Relaxed surfaces of CsLiAl2Zn10 (I4/m)

Miller indices refer to the conventional cell with roughly a = 8.7 Å, c = 12.3 Å. A slab's termination, or an adsorbate's site, needn't be the most stable one. Unless it was free, the lattice is the bulk crystal's, which may come from another functional.

A (110) slab (8 Al, 4 Cs, 4 Li and 40 Zn atoms), relaxed in r2SCAN+rVV10:
56
Lattice="8.6805 0 0 -0.0373 8.6804 0 0 0 28.6825" pbc="T T F"
Cs 2.172 2.279 7.464
Al 1.163 7.456 8.962
Zn 5.512 1.319 9.244
Zn 7.359 3.158 9.231
Zn 3.082 5.614 9.23
Al 8.057 0.579 9.674
Zn 4.908 3.791 9.779
Zn 0.503 4.972 9.79
Zn 3.673 8.151 9.794
Zn 1.633 0.394 11.214
Zn 0.413 2.662 11.189
Zn 2.6 3.943 11.197
Zn 6.965 4.805 11.243
Zn 4.72 6.077 11.198
Zn 8.249 7.033 11.207
Zn 5.98 8.264 11.191
Zn 3.862 1.695 11.253
Li 2.07 6.582 11.277
Li 6.523 2.156 11.376
Al 4.929 3.741 12.639
Zn 8.064 0.616 12.69
Zn 0.584 4.983 12.674
Zn 3.663 8.076 12.679
Zn 5.461 1.094 13.445
Zn 7.573 3.221 13.448
Al 3.097 5.56 13.402
Zn 1.09 7.555 13.472
Cs 2.141 2.153 14.343
Cs 6.503 6.528 14.34
Zn 7.553 1.125 15.21
Zn 1.07 5.459 15.235
Zn 3.183 7.586 15.238
Al 5.546 3.121 15.281
Zn 4.98 0.604 16.004
Zn 8.06 3.698 16.009
Al 3.714 4.94 16.044
Zn 0.579 8.064 15.993
Li 2.12 6.525 17.307
Li 6.574 2.098 17.405
Zn 1.678 3.876 17.44
Zn 4.781 6.986 17.43
Zn 2.664 0.417 17.491
Zn 0.394 1.648 17.475
Zn 3.923 2.604 17.485
Zn 6.043 4.737 17.485
Zn 8.23 6.019 17.493
Zn 7.01 8.287 17.468
Zn 4.97 0.529 18.889
Zn 8.14 3.709 18.892
Zn 3.735 4.89 18.904
Al 0.586 8.101 19.009
Zn 3.131 7.362 19.438
Zn 5.561 3.066 19.452
Zn 1.285 5.522 19.451
Al 7.481 1.225 19.72
Cs 6.471 6.401 21.218

A (112) slab (12 Al, 6 Cs, 6 Li and 60 Zn atoms), relaxed in r2SCAN+rVV10 with the first 32 atoms held:
84
Lattice="8.6805 0 0 0 12.3025 0 0 0 29.4007" pbc="T T F"
Cs 2.21 0 12.518
Li 6.538 3.076 12.53
Cs 2.186 6.151 12.543
Li 6.538 9.227 12.53
Zn 3.975 3.066 13.042
Zn 0.44 9.197 13.007
Al 7.522 11.396 13.51
Zn 5.47 0.909 13.561
Zn 5.513 5.242 13.603
Zn 7.587 7.055 13.574
Al 8.075 1.687 14.06
Zn 8.078 4.555 14.063
Zn 5.013 7.771 14.076
Zn 5 10.682 14.062
Zn 1.729 3.106 14.29
Zn 2.717 9.217 14.305
Zn 6.038 3.085 15.096
Zn 7.026 9.197 15.11
Zn 3.756 1.62 15.339
Zn 3.742 4.531 15.325
Zn 0.677 7.748 15.338
Al 0.68 10.616 15.34
Zn 1.168 5.248 15.827
Zn 3.243 7.06 15.798
Zn 3.285 11.393 15.84
Al 1.233 0.907 15.891
Zn 8.315 3.106 16.393
Zn 4.78 9.236 16.359
Cs 6.545 0 16.883
Li 2.217 3.076 16.87
Cs 6.569 6.151 16.858
Li 2.217 9.227 16.87
Cs 6.546 12.265 7.536
Li 2.067 2.95 7.741
Zn 4.517 3.003 8.721
Zn 8.545 9.231 8.943
Al 3.176 5.232 9.023
Zn 3.178 0.865 9.283
Zn 1.194 6.941 9.42
Zn 1.278 11.483 9.361
Al 3.77 7.932 9.582
Zn 0.641 1.733 9.713
Zn 0.672 4.402 9.712
Zn 3.76 10.628 9.713
Zn 7.099 3.087 9.887
Zn 6.011 9.244 9.892
Zn 1.746 9.22 10.743
Zn 2.673 3.063 10.813
Zn 5.031 1.611 10.933
Al 4.997 4.475 10.917
Zn 8.016 7.753 10.987
Zn 8.035 10.712 10.955
Zn 7.552 0.912 11.428
Zn 5.512 11.413 11.443
Zn 7.593 5.242 11.454
Al 5.531 7.039 11.487
Zn 0.418 3.08 12.052
Zn 3.977 9.214 12.067
Zn 4.778 3.074 17.33
Zn 8.343 9.224 17.348
Al 3.201 5.251 17.891
Zn 1.171 7.047 17.95
Zn 3.245 0.886 17.96
Zn 1.189 11.404 17.989
Zn 0.694 1.623 18.444
Zn 0.713 4.533 18.446
Al 3.755 7.794 18.46
Zn 3.689 10.689 18.492
Zn 7.027 3.077 18.629
Zn 6.096 9.206 18.59
Zn 2.72 3.051 19.484
Zn 1.652 9.198 19.519
Zn 4.996 1.701 19.675
Al 4.982 4.407 19.736
Zn 8.118 7.873 19.719
Zn 8.095 10.546 19.719
Zn 5.623 11.455 20.041
Zn 7.541 0.825 20.097
Zn 7.586 5.316 20.094
Al 5.634 7.09 20.387
Zn 0.238 3.05 20.57
Zn 4.267 9.248 20.616
Li 6.542 2.977 21.619
Cs 2.158 12.282 21.87

A (001) slab (8 Al, 4 Cs, 4 Li and 40 Zn atoms), relaxed in r2SCAN+rVV10:
56
Lattice="8.6992 0 0 0 8.6992 0 0 0 28.5948" pbc="T T F"
Cs 0 0 7.487
Zn 3.418 0.89 9.21
Zn 7.809 3.418 9.21
Zn 0.89 5.282 9.21
Zn 5.282 7.809 9.21
Zn 5.94 1.563 9.729
Zn 1.563 2.76 9.729
Zn 7.136 5.94 9.729
Zn 2.76 7.136 9.729
Zn 1.736 0.486 11.215
Zn 8.213 1.736 11.215
Al 3.825 2.537 11.19
Al 6.162 3.825 11.19
Al 2.537 4.874 11.19
Al 4.874 6.162 11.19
Zn 0.486 6.963 11.215
Zn 6.963 8.213 11.215
Li 4.35 0 11.386
Li 0 4.35 11.386
Zn 5.92 1.53 12.699
Zn 1.53 2.779 12.699
Zn 7.169 5.92 12.699
Zn 2.779 7.169 12.699
Zn 3.317 1.046 13.435
Zn 7.653 3.317 13.435
Zn 1.046 5.383 13.435
Zn 5.383 7.653 13.435
Cs 0 0 14.297
Cs 4.35 4.35 14.298
Zn 5.396 1.033 15.16
Zn 1.033 3.303 15.16
Zn 7.666 5.396 15.16
Zn 3.303 7.666 15.16
Zn 2.82 1.57 15.895
Zn 7.129 2.82 15.895
Zn 1.57 5.879 15.895
Zn 5.879 7.129 15.895
Li 4.35 0 17.209
Li 0 4.35 17.209
Al 6.887 0.525 17.405
Al 0.525 1.813 17.405
Zn 4.836 2.614 17.38
Zn 2.614 3.863 17.38
Zn 6.086 4.836 17.38
Zn 3.863 6.086 17.38
Al 8.175 6.887 17.405
Al 1.813 8.175 17.405
Zn 2.787 1.59 18.866
Zn 7.109 2.787 18.866
Zn 1.59 5.913 18.866
Zn 5.913 7.109 18.866
Zn 5.24 0.932 19.385
Zn 0.932 3.459 19.385
Zn 7.767 5.24 19.385
Zn 3.459 7.767 19.385
Cs 4.35 4.35 21.108

A (100) slab (12 Al, 6 Cs, 6 Li and 60 Zn atoms), relaxed in r2SCAN+rVV10 with the first 32 atoms held:
84
Lattice="8.6992 0 0 0 12.2497 0 0 0 29.4288" pbc="T T F"
Li 0 0 12.54
Cs 4.35 3.045 12.54
Li 0 6.125 12.54
Cs 4.35 9.205 12.54
Zn 2.582 0 13.03
Al 6.184 6.125 13.091
Zn 1.036 2.171 13.562
Zn 7.677 3.954 13.576
Zn 7.677 8.296 13.576
Zn 1.036 10.078 13.562
Zn 7.146 1.484 14.05
Zn 1.511 4.641 14.093
Zn 1.511 7.609 14.093
Zn 7.146 10.766 14.05
Zn 4.84 0 14.307
Al 3.798 6.125 14.374
Al 0.552 0 15.055
Zn 8.209 6.125 15.122
Zn 2.839 1.484 15.336
Zn 2.839 10.766 15.336
Zn 5.903 4.641 15.379
Zn 5.903 7.609 15.379
Zn 5.372 2.171 15.853
Zn 3.314 3.954 15.867
Zn 3.314 8.296 15.867
Zn 5.372 10.078 15.853
Al 6.865 0 16.338
Zn 1.767 6.125 16.399
Li 4.35 0 16.889
Cs 0 3.08 16.889
Li 4.35 6.125 16.889
Cs 0 9.17 16.889
Cs 8.682 9.144 7.494
Li 4.26 6.117 7.797
Zn 6.729 6.12 8.765
Al 2.042 12.24 8.757
Zn 3.405 2.218 9.346
Zn 5.337 3.894 9.305
Zn 5.321 8.333 9.252
Zn 3.411 10.029 9.303
Zn 5.894 1.384 9.733
Zn 2.755 4.715 9.685
Zn 2.765 7.513 9.676
Zn 5.897 10.862 9.729
Al 8.157 0.017 9.831
Zn 0.531 6.108 9.915
Al 4.879 6.132 10.698
Zn 3.87 12.228 10.774
Zn 7.221 4.639 10.917
Zn 7.202 7.61 10.937
Zn 1.512 1.445 10.962
Zn 1.53 10.8 10.99
Zn 7.707 2.171 11.478
Zn 1.016 3.922 11.463
Zn 1.017 8.32 11.453
Zn 7.722 10.082 11.477
Al 2.518 6.123 12.002
Zn 6.155 0 12.063
Al 1.822 0.004 17.436
Zn 6.909 6.128 17.361
Zn 5.334 3.948 17.947
Zn 5.323 8.29 17.946
Zn 3.325 2.194 17.985
Zn 3.328 10.062 17.992
Zn 2.821 4.683 18.449
Zn 2.809 7.571 18.448
Zn 5.81 1.482 18.514
Zn 5.84 10.752 18.457
Zn 0.495 6.147 18.657
Al 8.172 12.235 18.786
Zn 3.787 0.016 19.535
Zn 7.144 4.725 19.634
Al 4.889 6.11 19.589
Zn 7.132 7.543 19.657
Zn 1.586 1.395 19.798
Zn 1.566 10.875 19.795
Zn 7.754 2.246 20.065
Zn 0.986 3.917 20.113
Zn 0.964 8.339 20.148
Zn 7.75 10.034 20.167
Zn 6.266 12.197 20.627
Al 2.367 6.115 20.692
Li 8.482 6.127 21.567
Cs 4.295 9.277 21.949

A (001) slab (8 Al, 4 Cs, 4 Li and 40 Zn atoms), relaxed in r2SCAN+rVV10:
56
Lattice="8.6992 0 0 0 8.6992 0 0 0 28.6646" pbc="T T F"
Cs 0 0 7.54
Zn 5.242 0.93 9.238
Zn 0.93 3.457 9.238
Zn 7.769 5.242 9.238
Zn 3.457 7.769 9.238
Zn 2.801 1.611 9.746
Zn 7.088 2.801 9.746
Zn 1.611 5.898 9.746
Zn 5.898 7.088 9.746
Al 6.886 0.534 11.234
Al 0.534 1.813 11.234
Zn 4.832 2.614 11.223
Zn 2.614 3.867 11.223
Zn 6.085 4.832 11.223
Zn 3.867 6.085 11.223
Al 8.165 6.886 11.234
Al 1.813 8.165 11.234
Li 4.35 0 11.413
Li 0 4.35 11.413
Zn 2.817 1.566 12.729
Zn 7.133 2.817 12.729
Zn 1.566 5.882 12.729
Zn 5.882 7.133 12.729
Zn 5.392 1.04 13.47
Zn 1.04 3.307 13.47
Zn 7.66 5.392 13.47
Zn 3.307 7.66 13.47
Cs 4.35 4.35 14.31
Cs 0 0 14.354
Zn 3.31 1.042 15.195
Zn 7.657 3.31 15.195
Zn 1.042 5.389 15.195
Zn 5.389 7.657 15.195
Zn 5.915 1.532 15.935
Zn 1.532 2.784 15.935
Zn 7.167 5.915 15.935
Zn 2.784 7.167 15.935
Li 4.35 0 17.252
Li 0 4.35 17.252
Zn 1.735 0.482 17.441
Zn 8.217 1.735 17.441
Al 3.816 2.537 17.43
Al 6.162 3.816 17.43
Al 2.537 4.883 17.43
Al 4.883 6.162 17.43
Zn 0.482 6.964 17.441
Zn 6.964 8.217 17.441
Zn 5.961 1.548 18.919
Zn 1.548 2.738 18.919
Zn 7.151 5.961 18.919
Zn 2.738 7.151 18.919
Zn 3.42 0.892 19.427
Zn 7.807 3.42 19.427
Zn 0.892 5.279 19.427
Zn 5.279 7.807 19.427
Cs 4.35 4.35 21.125

A (312) slab (20 Al, 10 Cs, 10 Li and 100 Zn atoms), relaxed in r2SCAN+rVV10:
140
Lattice="8.6805 0 0 -0.0747 21.278 0 0 0 28.7614" pbc="T T F"
Cs 6.656 1.751 8.291
Cs 6.352 12.306 8.333
Li 6.547 18.232 8.316
Li 6.452 7.588 8.445
Zn 5.528 15.828 8.621
Zn 7.346 5.179 8.656
Zn 1.62 8.729 8.681
Zn 2.58 19.306 8.651
Al 3.033 0.653 8.944
Al 8.031 15.775 9.041
Zn 4.922 5.173 9.1
Zn 1.167 11.184 9.248
Zn 0.422 18.177 9.219
Zn 3.817 7.578 9.253
Zn 0.636 20.746 9.343
Zn 3.187 3.15 9.398
Zn 3.613 10.137 9.371
Al 1.12 13.744 9.356
Zn 0.454 6.73 9.561
Zn 8.099 9.304 9.694
Zn 3.846 17.4 9.651
Al 4.844 19.939 9.653
Zn 0.639 4.024 9.823
Zn 3.624 14.711 9.835
Zn 2.68 5.576 10.297
Zn 1.613 16.264 10.4
Zn 7.325 19.747 10.417
Zn 5.641 9.172 10.451
Zn 1.146 1.578 10.608
Zn 3.157 12.233 10.614
Zn 6.953 4.827 11.102
Zn 6.002 15.542 11.07
Zn 5.024 6.642 11.4
Zn 7.927 17.296 11.413
Al 3.776 1.447 11.492
Zn 4.693 3.931 11.497
Zn 8.29 14.613 11.527
Al 7.476 7.532 11.572
Zn 0.527 12.165 11.566
Zn 5.435 18.141 11.666
Li 2.205 3.545 11.847
Li 2.093 14.202 11.827
Cs 2.196 8.897 11.941
Zn 7.513 10.318 11.977
Cs 2.081 19.513 11.977
Al 5.495 20.857 12.046
Al 0.633 5.63 12.105
Zn 4.648 13.725 12.112
Zn 8.074 0.419 12.178
Zn 8.377 3.058 12.177
Zn 4.987 11.068 12.179
Zn 3.682 16.309 12.163
Zn 6.071 2.158 12.808
Zn 6.958 12.805 12.815
Zn 3.273 5.64 13.034
Zn 1.06 16.313 13.061
Zn 5.495 8.559 13.165
Zn 7.458 19.186 13.189
Zn 1.656 1.458 13.315
Zn 2.642 12.101 13.302
Zn 3.761 3.128 13.908
Zn 0.555 13.784 13.942
Zn 3.965 0.455 14.102
Al 8.053 8.599 14.13
Zn 0.37 11.099 14.094
Zn 4.928 19.213 14.109
Al 3.092 14.667 14.195
Zn 1.199 3.938 14.256
Li 6.538 0.023 14.381
Cs 6.528 5.322 14.388
Li 6.501 10.662 14.381
Cs 6.474 16.002 14.373
Zn 3.122 17.386 14.506
Al 1.229 6.657 14.566
Al 4.95 12.725 14.632
Zn 8.074 2.111 14.653
Zn 3.952 10.225 14.667
Zn 0.357 20.869 14.659
Zn 3.767 7.539 14.82
Zn 0.561 18.195 14.854
Zn 2.665 19.866 15.446
Zn 1.679 9.223 15.459
Zn 5.544 2.137 15.572
Zn 7.507 12.765 15.597
Zn 3.261 5.011 15.7
Zn 1.048 15.684 15.728
Zn 6.044 8.519 15.946
Zn 6.931 19.166 15.953
Zn 0.639 5.015 16.599
Zn 8.354 7.599 16.649
Zn 8.016 10.256 16.582
Zn 4.626 18.266 16.585
Zn 4.928 20.905 16.584
Al 7.508 0.467 16.715
Al 3.689 15.694 16.657
Cs 2.241 1.811 16.784
Zn 5.489 11.005 16.785
Cs 2.126 12.427 16.821
Li 2.228 7.122 16.934
Li 2.117 17.778 16.915
Zn 7.567 3.183 17.095
Zn 4.712 6.71 17.235
Zn 3.794 9.159 17.196
Al 5.526 13.792 17.189
Zn 5.075 4.028 17.349
Zn 8.309 17.393 17.265
Al 0.545 19.877 17.269
Zn 7.979 14.682 17.361
Zn 7 5.781 17.692
Zn 6.049 16.497 17.659
Zn 1.164 9.091 18.148
Zn 3.176 19.746 18.154
Zn 5.677 1.577 18.344
Zn 7.361 12.152 18.31
Zn 2.709 5.059 18.361
Zn 1.642 15.748 18.465
Zn 0.698 6.613 18.926
Zn 3.683 17.3 18.939
Al 8.158 1.385 19.109
Zn 0.476 3.924 19.11
Zn 4.904 12.02 19.067
Zn 3.868 14.594 19.201
Zn 3.685 0.578 19.419
Al 3.202 7.58 19.405
Zn 0.709 11.186 19.39
Zn 1.134 18.174 19.363
Zn 3.899 3.147 19.543
Zn 3.155 10.14 19.514
Zn 0.504 13.746 19.508
Al 4.971 5.549 19.72
Zn 8.08 16.151 19.661
Al 1.289 20.671 19.817
Zn 1.742 2.018 20.11
Zn 7.474 5.495 20.14
Zn 2.702 12.594 20.08
Zn 5.656 16.145 20.105
Li 6.55 13.736 20.316
Li 6.455 3.092 20.446
Cs 6.65 9.018 20.429
Cs 6.346 19.573 20.47

A (102) slab (20 Al, 10 Cs, 10 Li and 100 Zn atoms), relaxed in r2SCAN+rVV10:
140
Lattice="8.6992 0 0 0 21.2781 0 0 0 28.7697" pbc="T T F"
Cs 4.273 1.536 8.33
Li 4.245 7.505 8.288
Al 0.565 8.74 8.311
Cs 4.423 12.156 8.288
Zn 5.27 15.631 8.383
Li 4.363 18.019 8.577
Zn 3.496 5.016 8.675
Zn 8.192 19.216 8.749
Zn 5.93 5.017 8.924
Al 6.986 7.475 8.979
Zn 2.817 15.669 8.993
Zn 7.736 0.466 9.244
Zn 0.915 11.125 9.209
Zn 1.735 18.118 9.258
Zn 7.637 3.006 9.448
Zn 1.062 13.649 9.433
Zn 1.502 20.671 9.421
Zn 7.254 10.019 9.512
Al 1.7 6.678 9.589
Zn 6.919 17.228 9.613
Zn 7.201 14.594 9.727
Zn 2.629 9.211 9.794
Zn 6.003 19.833 9.758
Zn 1.515 3.961 9.854
Zn 0.528 16.14 10.256
Al 8.098 5.497 10.382
Zn 5.17 8.968 10.438
Zn 3.536 19.673 10.501
Zn 0.997 1.535 10.575
Zn 7.691 12.206 10.582
Al 4.915 15.645 10.899
Zn 3.895 4.816 11.124
Zn 5.845 6.589 11.431
Zn 7.07 1.425 11.542
Zn 1.588 12.013 11.533
Al 2.56 14.556 11.49
Zn 2.865 17.246 11.451
Zn 6.166 3.904 11.561
Zn 3.343 7.409 11.606
Zn 5.371 18.107 11.684
Li 0.021 14.16 11.848
Li 8.676 3.497 11.871
Cs 0.003 19.409 11.944
Cs 8.688 8.792 12.043
Zn 3.347 10.186 12.027
Zn 5.357 20.849 12.009
Zn 2.841 0.341 12.101
Zn 5.891 10.933 12.082
Zn 2.509 3.01 12.156
Zn 1.549 5.619 12.188
Al 6.183 13.649 12.154
Zn 7.17 16.26 12.179
Zn 4.801 2.074 12.815
Al 3.839 12.647 12.894
Zn 7.657 5.582 13.085
Zn 5.342 8.506 13.149
Zn 1.051 16.207 13.053
Zn 3.349 19.138 13.175
Al 0.567 1.43 13.286
Zn 8.166 12.038 13.293
Zn 7.113 3.104 13.965
Zn 2.801 8.466 14.034
Zn 1.57 13.702 13.957
Al 6.872 0.403 14.082
Zn 1.774 10.983 14.112
Zn 5.876 19.103 14.068
Zn 1.006 3.924 14.223
Zn 7.697 14.565 14.216
Cs 4.326 5.259 14.373
Li 4.35 10.578 14.385
Cs 4.373 15.897 14.396
Li 4.35 21.217 14.385
Zn 7.694 17.232 14.547
Zn 1.003 6.591 14.554
Zn 2.823 2.054 14.702
Zn 6.925 10.173 14.658
Zn 5.898 12.69 14.736
Al 1.827 20.753 14.688
Zn 7.129 7.454 14.813
Zn 1.586 18.052 14.805
Zn 0.533 9.119 15.476
Al 8.132 19.726 15.484
Zn 5.35 2.019 15.595
Zn 3.358 12.65 15.621
Zn 7.648 4.949 15.717
Zn 1.042 15.574 15.684
Al 4.86 8.509 15.875
Zn 3.898 19.082 15.955
Zn 1.529 4.897 16.591
Al 2.516 7.507 16.615
Zn 7.15 15.537 16.582
Zn 6.19 18.147 16.614
Zn 2.809 10.223 16.687
Zn 5.353 10.97 16.742
Cs 0.012 12.365 16.727
Zn 5.858 20.815 16.669
Zn 3.342 0.307 16.761
Cs 8.696 1.747 16.826
Li 8.678 6.996 16.922
Li 0.023 17.66 16.898
Zn 3.328 3.05 17.086
Zn 7.111 9.143 17.237
Zn 5.356 13.747 17.164
Zn 2.533 17.252 17.209
Zn 1.629 19.731 17.227
Zn 5.834 3.91 17.319
Al 6.139 6.6 17.28
Zn 2.854 14.567 17.338
Zn 4.804 16.341 17.646
Al 3.785 5.511 17.87
Zn 1.008 8.951 18.187
Zn 7.702 19.621 18.195
Zn 5.163 1.483 18.269
Zn 3.529 12.188 18.332
Al 0.601 15.659 18.387
Zn 8.171 5.016 18.514
Zn 7.184 17.196 18.915
Zn 2.696 1.323 19.012
Zn 1.498 6.562 19.043
Zn 6.07 11.945 18.975
Zn 1.78 3.929 19.157
Al 6.999 14.479 19.181
Zn 7.197 0.485 19.348
Zn 7.637 7.508 19.337
Zn 1.445 11.138 19.257
Zn 1.062 18.15 19.322
Zn 6.964 3.038 19.512
Zn 0.963 20.69 19.526
Zn 7.784 10.031 19.561
Zn 5.882 5.487 19.776
Al 1.713 13.681 19.791
Zn 2.769 16.14 19.845
Zn 0.507 1.94 20.021
Zn 5.203 16.14 20.095
Li 4.337 3.138 20.193
Zn 3.429 5.525 20.387
Cs 4.426 19.62 20.44
Cs 4.276 9 20.482
Al 8.134 12.416 20.459
Li 4.454 13.651 20.482

A (112) slab (12 Al, 6 Cs, 6 Li and 60 Zn atoms), relaxed in r2SCAN+rVV10 with the first 28 atoms held:
84
Lattice="8.6805 0 0 0 12.3025 0 0 0 28.9361" pbc="T T F"
Li 2.217 3.076 12.543
Cs 6.569 6.151 12.53
Li 2.217 9.227 12.543
Cs 6.545 0 12.555
Zn 4.799 3.046 13.02
Zn 8.334 9.217 13.054
Al 3.201 5.244 13.522
Zn 3.265 0.903 13.586
Zn 1.148 7.06 13.573
Zn 1.191 11.393 13.615
Zn 0.692 1.62 14.088
Zn 0.678 4.531 14.074
Al 3.754 7.838 14.073
Zn 3.756 10.706 14.075
Zn 7.076 3.066 14.317
Zn 6.088 9.257 14.303
Zn 2.705 3.046 15.123
Zn 1.716 9.236 15.108
Zn 8.101 10.682 15.337
Zn 5.036 1.596 15.35
Al 5.039 4.464 15.353
Zn 8.115 7.771 15.351
Zn 7.602 0.909 15.81
Zn 5.527 11.399 15.839
Zn 7.644 5.242 15.852
Al 5.592 7.058 15.903
Zn 0.459 3.085 16.371
Zn 3.993 9.257 16.406
Cs 2.24 6.128 7.601
Cs 2.323 12.276 7.555
Li 6.553 3.175 7.806
Li 6.438 9.049 7.791
Zn 0.225 9.153 8.732
Zn 4.179 3.093 8.823
Al 7.475 11.377 9.028
Zn 5.55 0.858 9.323
Zn 5.592 5.323 9.285
Zn 7.523 6.996 9.293
Al 8.111 1.742 9.682
Zn 8.105 4.471 9.744
Zn 5.006 7.85 9.747
Zn 5.024 10.574 9.716
Zn 1.714 3.092 9.913
Zn 2.764 9.227 9.896
Zn 6.081 3.072 10.78
Zn 7.031 9.222 10.801
Zn 3.737 4.535 10.947
Al 0.671 10.637 10.929
Zn 3.729 1.627 10.984
Zn 0.698 7.758 10.957
Zn 1.193 5.254 11.45
Zn 3.22 7.052 11.428
Zn 3.268 11.4 11.444
Al 1.241 0.896 11.518
Zn 8.339 3.074 12.068
Zn 4.774 9.235 12.052
Cs 2.24 0.01 16.886
Li 6.568 3.075 16.924
Cs 2.218 6.147 16.924
Li 6.591 9.224 16.931
Zn 0.472 9.234 17.339
Zn 4.007 3.074 17.351
Zn 5.532 0.919 17.945
Al 7.591 11.41 17.917
Zn 5.534 5.234 18.001
Zn 7.618 7.027 17.983
Al 8.117 1.641 18.442
Zn 5.091 10.739 18.405
Zn 8.006 4.535 18.536
Zn 5.112 7.729 18.455
Zn 1.764 3.019 18.616
Zn 2.692 9.256 18.696
Zn 7.118 9.188 19.53
Zn 6.01 3.053 19.559
Zn 3.799 1.754 19.745
Zn 3.786 4.37 19.745
Zn 0.679 7.849 19.712
Al 0.649 10.532 19.838
Zn 1.27 5.302 19.993
Zn 3.206 6.938 19.978
Zn 3.238 11.527 20.005
Al 1.258 0.942 20.416
Zn 4.62 9.242 20.405
Zn 8.577 3.069 20.611

A (001) slab (8 Al, 4 Cs, 4 Li and 40 Zn atoms), relaxed in r2SCAN+rVV10 with the first 18 atoms held:
56
Lattice="8.6992 0 0 0 8.6992 0 0 0 27.756" pbc="T T F"
Zn 2.839 1.553 12.754
Zn 7.146 2.839 12.754
Zn 1.553 5.86 12.754
Zn 5.86 7.146 12.754
Zn 5.372 1.036 13.441
Zn 1.036 3.327 13.441
Zn 7.663 5.372 13.441
Zn 3.327 7.663 13.441
Cs 0 0 14.35
Cs 4.35 4.35 14.315
Zn 3.314 1.022 15.223
Zn 7.677 3.314 15.223
Zn 1.022 5.386 15.223
Zn 5.386 7.677 15.223
Zn 5.903 1.511 15.911
Zn 1.511 2.796 15.911
Zn 7.189 5.903 15.911
Zn 2.796 7.189 15.911
Cs 0 0 7.599
Cs 4.35 4.35 7.586
Zn 5.261 0.931 9.194
Zn 0.931 3.438 9.194
Zn 7.768 5.261 9.194
Zn 3.438 7.768 9.194
Zn 2.789 1.592 9.729
Zn 7.107 2.789 9.729
Zn 1.592 5.91 9.729
Zn 5.91 7.107 9.729
Al 6.884 0.532 11.235
Al 0.532 1.815 11.235
Zn 4.837 2.606 11.225
Zn 2.606 3.862 11.225
Zn 6.094 4.837 11.225
Zn 3.862 6.094 11.225
Al 8.168 6.884 11.235
Al 1.815 8.168 11.235
Li 4.35 0 11.369
Li 0 4.35 11.369
Li 4.35 0 17.271
Li 0 4.35 17.271
Zn 1.727 0.491 17.436
Zn 8.209 1.727 17.436
Al 3.813 2.543 17.434
Al 6.156 3.813 17.434
Al 2.543 4.886 17.434
Al 4.886 6.156 17.434
Zn 0.491 6.972 17.436
Zn 6.972 8.209 17.436
Zn 5.953 1.554 18.887
Zn 1.554 2.747 18.887
Zn 7.145 5.953 18.887
Zn 2.747 7.145 18.887
Zn 3.416 0.885 19.414
Zn 7.814 3.416 19.414
Zn 0.885 5.283 19.414
Zn 5.283 7.814 19.414

A (103) slab (12 Al, 6 Cs, 6 Li and 60 Zn atoms), relaxed in r2SCAN+rVV10 with the first 31 atoms held:
84
Lattice="8.6992 0 0 4.3496 14.4147 0 0 0 27.28" pbc="T T F"
Zn 5.903 4.6 11.648
Zn 0.49 1.003 11.697
Cs 4.35 7.849 11.886
Al 4.901 0.325 12.015
Zn 5.86 11.043 12.111
Zn 7.663 9.145 12.243
Zn 3.314 4.451 12.478
Al 6.865 13.579 12.56
Zn 10.252 9.879 12.657
Li 4.35 13.08 12.795
Zn 2.796 1.866 12.932
Al 10.533 12.58 13.029
Zn 9.735 7.294 13.112
Zn 5.386 2.599 13.346
Zn 7.189 0.702 13.478
Al 8.148 11.419 13.574
Cs 8.699 3.896 13.703
Zn 7.146 7.144 13.941
Zn 3.86 10.742 13.892
Zn 5.372 5.22 14.085
Zn 1.022 0.525 14.32
Zn 6.117 9.586 14.435
Zn 2.839 5.98 14.488
Li 8.699 9.142 14.643
Zn 5.86 12.304 14.798
Zn 11.281 8.699 14.851
Zn 3.327 3.345 14.966
Zn 12.026 13.065 15.2
Zn 10.252 11.14 15.344
Zn 4.84 7.542 15.394
Cs 8.699 14.388 15.583
Cs 8.711 1.213 7.536
Li 8.638 6.715 8.197
Al 5.027 8.155 8.362
Zn 1.681 4.617 8.537
Al 2.602 7.05 8.713
Zn 3.464 2.641 8.763
Cs 8.664 11.775 8.956
Zn 3.674 12.066 8.97
Zn 5.921 3.43 9.122
Al 6.276 6 9.372
Zn 2.953 9.571 9.419
Zn 5.321 0.956 9.485
Zn 5.431 10.415 9.666
Zn 7.138 8.477 9.803
Al 3.892 4.988 9.884
Zn 8.218 4.309 9.977
Zn 2.795 0.635 10.252
Zn 5.462 13.071 10.377
Zn 9.637 8.36 10.486
Zn 11.495 13.868 10.603
Zn 1.683 3.052 10.69
Zn 7.01 2.17 11.121
Li 4.332 2.68 11.092
Zn 10.246 5.79 11.053
Zn 11.953 11.226 11.349
Zn 7.763 6.54 11.469
Zn 5.967 3.129 15.764
Al 9.272 6.928 15.772
Zn 7.783 1.229 15.981
Zn 7.536 10.98 16.118
Zn 1.566 1.991 16.338
Li 4.383 5.099 16.349
Al 7 5.651 16.324
Al 1.737 4.744 16.775
Zn 7.09 8.374 16.787
Zn 5.265 13.77 16.934
Zn 9.854 9.177 17.065
Zn 2.866 7.205 17.167
Zn 3.98 2.749 17.619
Al 8.195 3.413 17.553
Zn 11.501 13.681 17.647
Zn 9.792 11.748 17.795
Zn 5.323 6.856 17.917
Zn 6.266 1.753 18.059
Zn 7.273 12.619 18.105
Zn 2.617 0.707 18.434
Zn 5.916 4.331 18.359
Zn 8.011 10.113 18.44
Zn 3.508 5.139 18.667
Cs 4.294 10.397 18.705
Zn 9.282 14.136 18.731
Zn 1.784 3.082 18.866
Li 8.677 1.022 19.104
